Relaxed structures from a DFT study of Al in place of Hf at the head-to-tail 90° domain wall on (011) in polar orthorhombic (Pca21) Hf0.5Zr0.5O2

They can include metastable forms and reference structures, such as a clean host or a free molecule. Learned potentials proposed many of the starting structures, and made any amorphous part.

The defect with the wall at one place (AlHf43O176Zr44, charge -1), relaxed in r2SCAN+rVV10:
264
Lattice="7.1427 5.2514 0 0 10.5027 0 3.5713 -0.0123 39.4817" pbc="T T T"
O 1.477 3.397 0.326
O 1.476 8.648 0.329
O 4.937 3.719 0.785
O 1.542 6.087 0.786
Zr 6.755 7.946 0.845
O 4.939 8.97 0.791
O 1.545 11.339 0.79
Zr 6.754 13.197 0.844
Zr 3.219 2.494 0.911
Zr 3.221 7.747 0.907
O 5.075 6.346 0.978
O 5.075 11.598 0.978
O 6.837 9.698 2.191
O 6.835 14.95 2.189
O 3.003 4.116 2.503
O 3.004 9.368 2.503
Hf 4.891 5.068 2.618
O 7.177 7.095 2.631
Hf 4.891 10.318 2.619
O 7.176 12.348 2.631
O 3.208 6.712 2.731
O 3.208 11.963 2.734
Hf 1.362 5.419 2.752
Hf 1.361 10.668 2.755
O 4.989 8.596 3.892
O 4.989 13.848 3.891
Zr 3.038 2.78 4.415
O 1.196 3.819 4.36
O 5.411 5.965 4.365
Zr 3.038 8.031 4.414
O 1.195 9.071 4.36
O 5.412 11.216 4.366
O 1.449 1.191 4.614
O 1.449 6.442 4.614
Zr 6.695 7.723 4.559
Zr 6.695 12.974 4.559
O 3.207 4.534 5.694
O 3.207 9.785 5.694
O 3.689 7.17 6.147
O 6.51 9.318 6.144
O 3.689 12.421 6.147
O 6.51 14.57 6.144
Hf 1.23 5.09 6.209
Hf 1.23 10.341 6.21
Hf 4.903 5.42 6.341
Hf 4.902 10.671 6.341
O 6.771 6.665 6.404
O 6.771 11.916 6.404
O 1.398 3.349 7.446
O 1.398 8.6 7.446
O 4.724 3.849 7.936
O 1.867 5.961 7.928
O 4.724 9.101 7.936
O 1.867 11.213 7.928
Zr 6.565 8.041 8.014
Zr 6.565 13.293 8.014
Zr 3.1 2.482 8.125
Zr 3.1 7.733 8.125
O 4.977 6.462 8.205
O 4.977 11.714 8.205
O 6.75 4.529 9.314
O 6.75 9.78 9.314
O 2.926 4.071 9.713
O 7.248 7.163 9.72
O 2.926 9.322 9.712
O 7.248 12.415 9.72
Hf 4.761 5.112 9.799
Hf 4.761 10.363 9.799
Hf 1.325 5.414 9.926
Hf 1.325 10.665 9.926
O 3.154 6.682 9.978
O 3.154 11.933 9.978
O 4.928 3.386 11.058
O 4.928 8.638 11.059
O 1.217 3.824 11.518
O 5.324 6.028 11.504
O 1.217 9.075 11.518
O 5.324 11.279 11.504
Zr 2.999 2.752 11.621
Zr 2.999 8.003 11.621
Zr 6.664 7.78 11.69
Zr 6.664 13.031 11.69
O 1.381 1.175 11.789
O 1.381 6.427 11.788
O 3.183 4.439 13.104
O 3.183 9.69 13.103
O 6.533 4.149 13.168
O 6.533 9.4 13.168
O 3.557 1.831 13.348
O 3.557 7.082 13.348
Hf 8.315 10.369 13.415
Hf 8.316 15.62 13.415
Hf 4.917 5.414 13.52
O 6.64 6.756 13.497
Hf 4.917 10.665 13.52
O 6.64 12.008 13.497
O 1.376 3.405 14.677
O 1.377 8.657 14.676
O 5.066 9.009 15.15
Zr 3.246 2.734 15.249
O 5.066 3.758 15.15
O 8.415 6.099 15.182
Zr 3.246 7.986 15.248
O 8.413 11.349 15.183
Zr 6.781 7.76 15.328
Zr 6.782 13.01 15.329
O 4.917 6.387 15.378
O 4.918 11.638 15.378
O 3.154 4.488 16.544
O 3.154 9.739 16.544
O 6.996 4.124 16.876
O 6.994 9.376 16.875
O 2.785 1.883 17.014
Hf 5.104 5.084 17.016
O 2.783 7.134 17.013
Hf 5.103 10.338 17.018
O 6.779 6.715 17.137
O 6.778 11.966 17.138
Hf 8.627 5.441 17.164
Hf 8.626 10.691 17.165
O 4.991 3.351 18.246
O 4.991 8.602 18.244
O 4.544 5.975 18.743
O 8.794 9.103 18.734
O 4.546 11.227 18.747
O 8.798 14.353 18.736
Zr 6.945 8.058 18.821
Zr 6.945 13.308 18.823
Zr 3.285 2.49 18.967
O 8.538 6.475 19.012
Zr 3.287 7.738 18.962
O 8.537 11.726 19.012
O 6.767 4.575 20.039
O 6.764 9.824 20.042
O 3.472 4.077 20.516
O 6.262 7.199 20.525
O 3.479 9.326 20.523
O 6.266 12.452 20.529
Hf 8.751 5.103 20.607
Hf 8.746 10.357 20.614
Hf 5.068 5.438 20.74
Hf 5.073 10.699 20.743
O 3.207 1.421 20.801
O 3.204 6.672 20.798
O 8.561 8.595 21.781
O 8.562 13.85 21.79
O 5.266 3.88 22.302
O 8.078 5.969 22.305
O 5.272 9.135 22.317
O 8.065 11.22 22.312
Zr 3.404 2.82 22.419
Zr 3.408 8.073 22.406
Zr 6.871 7.739 22.526
Zr 6.866 12.994 22.544
O 4.993 6.497 22.591
O 4.996 11.745 22.6
O 3.196 4.601 23.583
O 3.206 9.833 23.619
O 2.68 1.961 24.104
O 7.06 4.076 24.092
O 2.675 7.213 24.093
O 7.085 9.314 24.106
Hf 5.198 5.119 24.178
Hf 5.218 10.36 24.181
Hf 8.645 5.448 24.315
Hf 8.646 10.705 24.331
O 6.794 6.674 24.369
O 6.793 11.924 24.392
O 4.989 3.327 25.298
O 5.006 8.604 25.359
O 4.516 5.964 25.864
O 8.901 9.137 25.906
O 4.513 11.211 25.867
O 8.794 14.384 25.903
Zr 7.008 8.059 25.99
Zr 6.934 13.349 26.022
Zr 3.334 2.495 26.124
Zr 3.297 7.74 26.081
O 8.576 6.486 26.171
O 8.575 11.735 26.188
O 6.814 9.8 27.197
O 6.645 4.587 27.263
O 6.229 7.141 27.605
O 3.67 4.122 27.717
Hf 8.715 5.08 27.743
Al 5.053 5.577 27.657
O 3.469 9.294 27.66
Hf 8.89 10.334 27.749
O 6.24 12.405 27.668
Hf 5.082 10.616 27.845
O 3.235 1.39 27.927
O 3.288 6.652 27.889
O 8.592 8.545 28.864
O 8.575 13.8 28.913
Zr 3.436 2.738 29.53
O 8.164 5.936 29.472
Zr 3.421 7.963 29.507
O 5.256 8.992 29.461
O 8.17 11.174 29.452
O 5.068 6.271 29.577
Zr 6.868 7.633 29.581
Zr 6.879 12.918 29.645
O 5.25 3.606 29.702
O 5.029 11.564 29.7
O 3.205 4.492 30.807
O 3.228 9.73 30.79
Hf 5.225 5.041 31.237
O 7.087 9.25 31.217
O 9.917 12.366 31.242
O 7.118 4.018 31.262
O 9.908 7.122 31.263
Hf 5.222 10.278 31.302
Hf 8.69 5.376 31.446
Hf 8.667 10.621 31.435
O 6.791 6.623 31.479
O 6.804 11.867 31.511
O 5.06 3.326 32.613
O 5.046 8.552 32.55
O 4.576 5.91 33.02
O 8.85 9.049 33.047
O 4.572 11.16 33.027
Zr 7.019 7.979 33.086
Zr 7.024 13.254 33.103
O 8.873 14.305 33.057
Zr 3.352 2.445 33.209
Zr 3.349 7.67 33.213
O 8.588 6.407 33.306
O 8.606 11.662 33.299
O 6.827 9.719 34.419
O 6.848 4.467 34.457
O 3.494 4.026 34.834
O 6.331 7.114 34.816
O 3.518 9.268 34.83
O 6.346 12.357 34.824
Hf 8.83 5.059 34.894
Hf 8.81 10.314 34.888
Hf 5.111 5.358 34.985
Hf 5.116 10.617 35.007
O 3.278 1.388 35.068
O 3.271 6.634 35.074
O 8.641 8.599 36.184
O 8.656 13.849 36.191
O 5.209 3.767 36.633
O 8.26 5.98 36.609
O 5.22 9.025 36.638
O 8.245 11.226 36.608
Zr 3.43 2.699 36.705
Zr 3.442 7.948 36.705
Zr 6.907 7.725 36.769
Zr 6.909 12.985 36.77
O 5.046 6.366 36.869
O 5.041 11.622 36.879
O 10.385 9.629 38.229
O 10.39 14.881 38.232
O 7.032 4.088 38.298
O 7.033 9.334 38.31
O 10.017 7.031 38.445
O 10.021 12.279 38.442
Hf 5.249 5.074 38.499
Hf 5.253 10.326 38.504
Hf 8.655 5.361 38.6
O 6.912 6.699 38.588
Hf 8.652 10.613 38.599
O 6.914 11.954 38.589

The defect with the wall at one place (AlHf43O176Zr44, charge -1), relaxed in r2SCAN+rVV10:
264
Lattice="7.1427 5.2514 0 0 10.5027 0 3.5713 -0.0123 39.4817" pbc="T T T"
O 1.448 3.411 0.3
O 1.448 8.662 0.301
O 4.901 3.764 0.774
O 1.552 6.104 0.807
O 4.901 9.016 0.774
O 1.554 11.355 0.807
Zr 6.721 7.991 0.873
Zr 6.721 13.243 0.874
Zr 3.185 2.514 0.954
O 5.05 6.393 1.002
Zr 3.186 7.766 0.953
O 5.05 11.644 1.002
O 6.814 9.745 2.169
O 6.813 14.997 2.169
O 2.971 4.13 2.5
O 2.974 9.382 2.5
Hf 4.863 5.09 2.641
O 7.184 7.14 2.638
Hf 4.864 10.344 2.642
O 7.182 12.391 2.639
Hf 1.34 5.447 2.788
O 3.188 6.721 2.761
Hf 1.341 10.697 2.789
O 3.189 11.972 2.762
O 4.976 8.608 3.869
O 4.976 13.859 3.87
Zr 3.022 2.812 4.447
O 1.169 3.857 4.36
O 5.423 5.981 4.367
Zr 3.022 8.064 4.445
O 1.173 9.109 4.359
O 5.421 11.233 4.371
O 1.43 1.229 4.637
O 1.429 6.481 4.636
Zr 6.68 7.744 4.587
Zr 6.682 12.999 4.591
O 3.2 4.581 5.663
O 3.203 9.83 5.667
O 3.705 7.205 6.15
O 6.488 9.332 6.147
O 6.495 14.586 6.14
Hf 1.216 5.109 6.231
Hf 1.221 10.363 6.238
O 3.701 12.458 6.154
Hf 4.899 5.444 6.364
O 6.763 6.678 6.423
Hf 4.894 10.705 6.367
O 6.76 11.93 6.425
O 1.405 3.354 7.415
O 1.406 8.601 7.406
O 4.701 3.886 7.926
O 1.888 5.976 7.929
O 4.695 9.141 7.941
O 1.901 11.226 7.937
Zr 6.559 8.079 8.03
Zr 6.563 13.329 8.044
Zr 3.101 2.498 8.168
O 4.974 6.503 8.216
Zr 3.096 7.745 8.151
O 4.971 11.751 8.224
O 6.771 4.607 9.208
O 6.761 9.839 9.244
O 2.907 4.082 9.716
O 7.292 7.219 9.717
O 2.882 9.32 9.73
O 7.286 12.469 9.728
Hf 4.769 5.125 9.802
Hf 4.75 10.367 9.806
Hf 1.321 5.455 9.939
O 3.173 6.68 9.994
Hf 1.322 10.711 9.956
O 3.174 11.931 10.016
O 4.978 3.333 10.923
O 4.962 8.609 10.983
O 1.173 3.888 11.527
O 5.451 5.97 11.488
O 1.066 9.143 11.531
O 5.454 11.217 11.492
Zr 3.032 2.853 11.646
Zr 2.96 8.065 11.615
Zr 6.67 7.746 11.705
Zr 6.633 13.004 11.748
O 1.392 1.239 11.813
O 1.392 6.492 11.796
O 3.153 9.806 12.822
O 3.322 4.593 12.887
O 3.739 7.147 13.229
O 3.727 1.909 13.292
O 6.298 4.127 13.342
Al 4.915 5.584 13.281
O 6.498 9.3 13.284
Hf 1.251 5.085 13.367
Hf 8.219 15.591 13.374
O 6.677 6.657 13.514
Hf 4.885 10.623 13.469
O 6.732 11.899 13.552
O 1.392 3.303 14.537
O 1.375 8.55 14.488
O 1.797 0.677 15.077
O 1.804 5.942 15.096
Zr 6.544 7.968 15.131
O 4.711 8.998 15.085
O 4.899 6.278 15.202
Zr 3.099 7.639 15.206
Zr 6.531 13.247 15.155
Zr 3.087 2.421 15.269
O 4.718 3.612 15.327
O 4.938 11.57 15.324
O 6.762 4.498 16.431
O 6.739 9.737 16.415
O 2.88 9.256 16.841
O 2.848 4.023 16.887
Hf 4.741 5.047 16.862
O 7.193 7.121 16.866
Hf 4.744 10.284 16.927
O 7.203 12.379 16.887
O 3.163 1.369 17.136
Hf 8.442 5.376 17.059
O 3.175 6.629 17.104
Hf 8.42 10.634 17.07
O 4.907 3.331 18.236
O 4.921 8.557 18.174
O 5.391 5.915 18.645
Zr 2.942 2.757 18.727
Zr 2.948 7.986 18.71
O 8.236 9.059 18.682
O 5.395 11.165 18.652
O 8.259 14.306 18.672
Zr 6.618 7.676 18.837
Zr 6.614 12.953 18.834
O 8.503 6.417 18.923
O 8.521 11.665 18.93
O 3.14 9.726 20.042
O 3.119 4.474 20.08
O 3.622 1.861 20.449
O 3.637 7.121 20.44
O 6.472 4.032 20.458
Hf 8.3 5.068 20.512
O 6.448 9.274 20.455
Hf 8.279 10.317 20.517
Hf 4.855 5.364 20.61
Hf 4.851 10.623 20.631
O 6.696 6.64 20.699
O 6.689 11.896 20.692
O 8.454 8.604 21.815
O 8.469 13.856 21.808
O 8.867 5.979 22.232
O 8.852 11.237 22.233
O 4.756 3.774 22.257
Zr 6.524 7.955 22.329
O 4.745 9.032 22.262
Zr 6.536 13.209 22.329
Zr 3.057 2.488 22.395
Zr 3.059 7.73 22.394
O 4.921 6.373 22.494
O 4.926 11.629 22.504
O 2.935 4.093 23.925
O 6.723 4.384 23.852
O 2.933 9.338 23.936
O 6.718 9.636 23.854
Hf 4.717 5.081 24.123
O 7.091 7.035 24.065
Hf 4.713 10.333 24.128
O 7.095 12.289 24.068
O 3.053 1.456 24.213
Hf 8.457 5.367 24.223
O 3.055 6.703 24.213
Hf 8.454 10.618 24.223
O 4.918 3.391 25.431
O 4.919 8.643 25.434
O 4.857 6.081 25.892
O 8.6 8.962 25.892
O 4.854 11.334 25.895
O 8.598 14.213 25.897
Zr 3.176 2.489 26.016
Zr 3.174 7.741 26.013
Zr 6.782 7.938 25.95
Zr 6.782 13.19 25.952
O 8.463 6.339 26.084
O 8.463 11.59 26.084
O 6.701 4.439 27.297
O 6.702 9.691 27.295
O 3.392 4.11 27.608
O 3.391 9.362 27.609
Hf 8.646 5.06 27.725
O 6.364 7.088 27.737
Hf 8.647 10.312 27.724
O 6.363 12.339 27.738
O 3.188 1.454 27.839
O 3.188 6.706 27.837
Hf 5.033 5.412 27.858
Hf 5.034 10.662 27.86
O 8.549 8.589 28.997
O 8.549 13.841 28.998
Zr 3.357 2.772 29.521
O 5.199 3.812 29.466
O 8.127 5.958 29.472
Zr 3.357 8.024 29.52
O 5.2 9.063 29.465
O 8.128 11.209 29.471
O 4.947 6.435 29.719
Zr 6.843 7.716 29.665
O 4.947 11.686 29.72
Zr 6.843 12.968 29.666
O 3.189 4.527 30.8
O 3.189 9.778 30.799
O 7.028 4.06 31.25
O 7.028 9.312 31.249
Hf 5.165 5.083 31.316
O 9.85 7.163 31.253
Hf 5.166 10.334 31.316
O 9.85 12.414 31.253
Hf 8.636 5.413 31.447
Hf 8.636 10.664 31.447
O 6.767 6.658 31.51
O 6.767 11.909 31.51
O 4.998 3.342 32.551
O 4.998 8.593 32.551
O 4.528 5.954 33.034
O 8.814 9.094 33.042
O 4.528 11.206 33.034
O 8.814 14.345 33.042
Zr 6.973 8.034 33.12
Zr 6.973 13.286 33.12
Zr 3.295 2.475 33.231
Zr 3.295 7.726 33.231
O 8.562 6.455 33.312
O 8.562 11.707 33.311
O 6.788 4.522 34.42
O 6.788 9.773 34.42
O 3.47 4.064 34.818
O 6.29 7.156 34.826
O 3.47 9.316 34.818
O 6.29 12.408 34.826
Hf 8.777 5.105 34.906
Hf 8.777 10.356 34.906
Hf 5.07 5.407 35.032
Hf 5.071 10.658 35.032
O 3.242 1.423 35.084
O 3.242 6.675 35.084
O 8.61 8.631 36.164
O 8.61 13.882 36.164
O 5.178 3.817 36.623
O 8.214 6.021 36.61
O 5.179 9.069 36.624
O 8.214 11.272 36.61
Zr 3.397 2.745 36.727
Zr 3.397 7.997 36.727
Zr 6.874 7.773 36.796
Zr 6.874 13.025 36.796
O 5.014 6.42 36.895
O 5.014 11.672 36.895
O 10.355 9.684 38.209
O 10.355 14.935 38.209
O 7.006 4.142 38.273
O 7.006 9.393 38.274
Hf 5.223 5.111 38.522
O 9.981 7.076 38.454
Hf 5.223 10.362 38.522
O 9.981 12.328 38.454
Hf 8.622 5.407 38.626
O 6.898 6.75 38.603
Hf 8.621 10.659 38.626
O 6.898 12.001 38.603

The defect with the wall at one place (AlHf43O176Zr44, charge -1), relaxed in r2SCAN+rVV10:
264
Lattice="7.1427 5.2514 0 0 10.5027 0 3.5713 -0.0123 39.4817" pbc="T T T"
O 1.471 3.406 0.31
O 1.472 8.657 0.31
O 4.93 3.743 0.779
O 1.551 6.1 0.794
O 4.93 8.994 0.779
O 1.551 11.351 0.794
Zr 3.213 2.508 0.928
Zr 3.213 7.759 0.928
Zr 6.747 7.969 0.857
Zr 6.747 13.221 0.856
O 5.072 6.372 0.988
O 5.072 11.623 0.988
O 6.832 9.723 2.176
O 6.832 14.974 2.176
O 2.994 4.128 2.496
O 2.994 9.379 2.496
Hf 4.884 5.082 2.627
O 7.183 7.119 2.633
Hf 4.884 10.334 2.627
O 7.183 12.37 2.633
O 3.203 6.72 2.743
O 3.203 11.971 2.743
Hf 1.357 5.435 2.768
Hf 1.357 10.687 2.768
O 4.986 8.606 3.877
O 4.986 13.857 3.877
Zr 3.033 2.799 4.426
O 1.187 3.841 4.355
O 5.418 5.977 4.364
Zr 3.033 8.051 4.426
O 1.187 9.093 4.354
O 5.418 11.229 4.364
O 1.442 1.214 4.622
O 1.442 6.466 4.622
Zr 6.691 7.739 4.571
Zr 6.691 12.99 4.571
O 3.204 4.559 5.678
O 3.204 9.81 5.678
O 3.693 7.191 6.146
O 6.503 9.332 6.139
O 3.693 12.443 6.145
O 6.503 14.584 6.138
Hf 1.225 5.106 6.218
Hf 1.225 10.357 6.218
Hf 4.899 5.438 6.351
O 6.764 6.677 6.41
Hf 4.899 10.689 6.351
O 6.764 11.928 6.41
O 1.396 3.36 7.431
O 1.396 8.611 7.431
O 4.715 3.871 7.929
O 1.871 5.977 7.926
O 4.716 9.123 7.93
O 1.872 11.228 7.925
Zr 6.56 8.062 8.022
Zr 6.56 13.313 8.022
Zr 3.096 2.499 8.136
Zr 3.096 7.751 8.137
O 4.969 6.486 8.209
O 4.969 11.737 8.21
O 6.747 4.556 9.293
O 6.748 9.805 9.299
O 2.92 4.087 9.705
O 7.251 7.185 9.716
O 2.917 9.339 9.706
O 7.25 12.436 9.717
Hf 4.757 5.13 9.805
Hf 4.756 10.38 9.806
Hf 1.322 5.433 9.935
Hf 1.32 10.684 9.936
O 3.148 6.696 9.983
O 3.146 11.947 9.982
O 4.927 3.399 11.042
O 4.925 8.649 11.042
O 1.216 3.845 11.509
O 5.329 6.043 11.5
O 1.203 9.097 11.506
O 5.325 11.297 11.5
Zr 2.997 2.771 11.627
Zr 2.991 8.028 11.631
Zr 6.661 7.8 11.699
Zr 6.659 13.046 11.7
O 1.372 1.2 11.792
O 1.375 6.45 11.792
O 3.183 4.461 13.094
O 6.529 9.427 13.145
O 3.174 9.724 13.067
O 6.522 4.168 13.161
O 3.557 1.852 13.346
O 3.561 7.107 13.346
Hf 8.313 10.385 13.42
Hf 8.306 15.64 13.421
Hf 4.914 5.44 13.526
O 6.629 6.78 13.502
Hf 4.911 10.675 13.527
O 6.635 12.019 13.502
O 1.373 3.418 14.668
O 1.375 8.668 14.654
O 5.057 9.021 15.122
O 5.066 3.777 15.151
O 8.392 6.11 15.188
O 8.436 11.372 15.178
Zr 3.243 2.753 15.25
Zr 3.236 7.994 15.27
Zr 6.783 13.025 15.333
O 4.911 6.402 15.387
Zr 6.776 7.77 15.356
O 4.909 11.659 15.376
O 3.14 9.757 16.518
O 3.151 4.488 16.566
O 7.009 4.127 16.881
O 6.985 9.395 16.854
O 2.774 1.891 17.005
Hf 5.114 5.089 17.019
O 2.777 7.147 17.03
Hf 5.093 10.351 17.013
O 6.783 11.976 17.125
Hf 8.62 5.456 17.182
O 6.777 6.72 17.153
Hf 8.62 10.703 17.167
O 4.98 8.588 18.185
O 4.997 3.361 18.254
O 4.553 5.973 18.734
O 8.73 9.104 18.748
O 4.552 11.224 18.732
O 1.699 9.108 18.754
Zr 6.957 13.304 18.831
Zr 3.274 2.491 18.948
Zr 6.883 8.083 18.869
O 8.534 6.47 19.028
Zr 3.312 7.75 18.993
O 8.529 11.721 19.013
O 6.794 4.532 20.068
O 6.621 9.821 20.138
O 3.433 4.052 20.507
O 6.238 7.145 20.527
Al 5.04 10.821 20.517
O 6.233 12.385 20.464
O 3.636 9.376 20.564
Hf 8.669 10.322 20.593
Hf 8.851 15.577 20.601
O 3.258 1.401 20.737
Hf 5.061 5.358 20.701
O 3.209 6.641 20.775
O 8.574 13.795 21.73
O 8.555 8.546 21.777
O 5.229 3.735 22.312
O 8.148 5.92 22.306
O 8.142 11.185 22.326
Zr 3.392 2.711 22.361
Zr 3.411 7.988 22.384
O 5.046 11.517 22.422
Zr 6.848 12.884 22.436
Zr 6.857 7.664 22.502
O 5.226 8.857 22.549
O 5.005 6.311 22.552
O 3.205 4.481 23.639
O 3.183 9.745 23.656
O 2.749 1.863 24.095
O 7.066 3.995 24.069
O 2.738 7.122 24.116
O 7.098 9.265 24.113
Hf 5.202 10.288 24.088
Hf 5.198 5.022 24.155
Hf 8.644 5.369 24.287
Hf 8.666 10.628 24.298
O 6.765 11.871 24.333
O 6.779 6.611 24.366
O 5.017 3.288 25.387
O 5.031 8.564 25.447
O 4.536 5.901 25.881
O 8.864 9.059 25.91
O 4.541 11.154 25.873
Zr 6.998 13.238 25.935
O 8.841 14.305 25.901
Zr 7.003 8.01 25.953
Zr 3.325 2.409 26.066
Zr 3.329 7.686 26.062
O 8.582 6.415 26.151
O 8.565 11.664 26.158
O 6.798 4.505 27.2
O 6.818 9.757 27.235
O 3.518 4.007 27.686
Hf 8.786 5.05 27.732
O 6.304 7.131 27.678
O 3.495 9.267 27.69
Hf 8.805 10.3 27.737
O 6.289 12.39 27.669
Hf 5.098 10.627 27.832
O 3.229 1.368 27.938
Hf 5.102 5.382 27.853
O 3.236 6.624 27.933
O 8.605 8.552 28.969
O 8.592 13.804 28.963
Zr 3.448 2.749 29.528
O 5.295 3.815 29.477
O 8.119 5.913 29.46
Zr 3.439 8.004 29.528
O 5.286 9.061 29.474
O 8.13 11.17 29.46
Zr 6.898 7.686 29.637
Zr 6.896 12.93 29.635
O 5.017 6.42 29.732
O 5.021 11.667 29.723
O 3.243 4.513 30.79
O 3.239 9.764 30.791
O 7.088 4.022 31.259
Hf 5.234 5.063 31.31
O 9.881 7.142 31.251
O 7.086 9.276 31.255
Hf 5.231 10.313 31.305
O 9.878 12.396 31.253
Hf 8.68 5.389 31.435
Hf 8.682 10.64 31.435
O 6.817 6.633 31.511
O 6.815 11.882 31.511
O 5.041 3.316 32.546
O 5.041 8.569 32.546
O 4.569 5.929 33.032
O 8.861 9.072 33.045
O 4.569 11.18 33.03
O 8.861 14.324 33.047
Zr 7.021 8.009 33.107
Zr 7.022 13.259 33.106
Zr 3.339 2.449 33.218
Zr 3.339 7.701 33.219
O 8.601 6.429 33.309
O 8.601 11.68 33.309
O 6.828 4.496 34.421
O 6.828 9.747 34.421
O 3.508 4.039 34.822
O 6.327 7.136 34.823
O 3.509 9.291 34.822
O 6.326 12.387 34.823
Hf 8.817 5.081 34.896
Hf 8.817 10.332 34.896
Hf 5.11 5.385 35.019
Hf 5.11 10.636 35.018
O 3.275 1.401 35.079
O 3.275 6.652 35.079
O 8.644 8.611 36.169
O 8.644 13.863 36.17
O 5.214 3.797 36.628
O 8.241 5.995 36.606
O 5.214 9.049 36.628
O 8.241 11.246 36.606
Zr 3.433 2.723 36.713
Zr 3.433 7.975 36.714
Zr 6.907 7.75 36.782
Zr 6.907 13.002 36.782
O 5.043 6.399 36.886
O 5.043 11.65 36.886
O 10.384 9.66 38.213
O 10.384 14.912 38.213
O 7.032 4.111 38.289
O 7.032 9.363 38.289
O 10.006 7.057 38.444
O 10.006 12.308 38.444
Hf 5.25 5.094 38.511
Hf 5.25 10.345 38.51
Hf 8.65 5.385 38.611
O 6.917 6.723 38.595
Hf 8.65 10.636 38.611
O 6.917 11.975 38.595
